Relaxed point defects in Sb3Te (Cmcm)

Each is one defect in a periodic cell, named by the atoms that it adds and removes. Nearby atoms may have rearranged, and its site needn't be the most stable one. Unless it was free, the lattice is the bulk crystal's, which may come from another functional.

One Te vacancy (Sb36Te11), relaxed in r2SCAN+rVV10:
47
Lattice="13.3671 4.4819 0 -13.3671 4.4819 6.1342 26.7342 -8.9638 0" pbc="T T T"
Sb 24.572 -6.799 1.534
Te 17.724 -4.607 1.534
Sb 13.352 -4.288 1.534
Sb 22.245 -4.294 1.534
Sb 31.184 -4.279 1.534
Sb 11.179 -2.355 1.534
Sb 20.044 -2.424 1.534
Sb 24.444 -2.387 1.534
Sb 28.981 -2.389 1.534
Sb 15.484 -2.327 1.534
Sb 33.307 -2.304 1.534
Te 22.404 -0.107 1.534
Te 4.387 0.045 1.534
Te 13.373 -0.028 1.534
Sb -0.011 0.226 1.534
Sb 8.882 0.225 1.534
Sb 17.836 0.249 1.534
Sb 2.176 2.12 1.534
Sb 20.039 2.108 1.534
Sb 6.78 2.22 1.534
Sb 11.04 2.161 1.534
Sb 15.707 2.23 1.534
Te 8.964 4.527 1.534
Te 17.826 -4.506 4.594
Sb 24.624 -2.172 4.603
Sb 6.783 -2.149 4.593
Sb 11.045 -2.12 4.61
Sb 15.686 -2.127 4.578
Sb 19.949 -2.144 4.595
Sb 8.889 -0.16 4.604
Sb 17.81 -0.161 4.594
Sb 26.719 -0.178 4.603
Te 4.459 -0.024 4.608
Te 13.378 -0.026 4.622
Te 22.311 -0.018 4.603
Sb -6.584 2.333 4.609
Sb 6.582 2.338 4.606
Sb 11.257 2.31 4.598
Sb 15.468 2.311 4.611
Sb -2.322 2.362 4.591
Sb 2.319 2.355 4.623
Sb -4.478 4.322 4.597
Sb 4.443 4.321 4.607
Sb 13.352 4.304 4.599
Te 0.011 4.456 4.58
Te 8.944 4.464 4.598
Sb 2.101 6.792 4.591
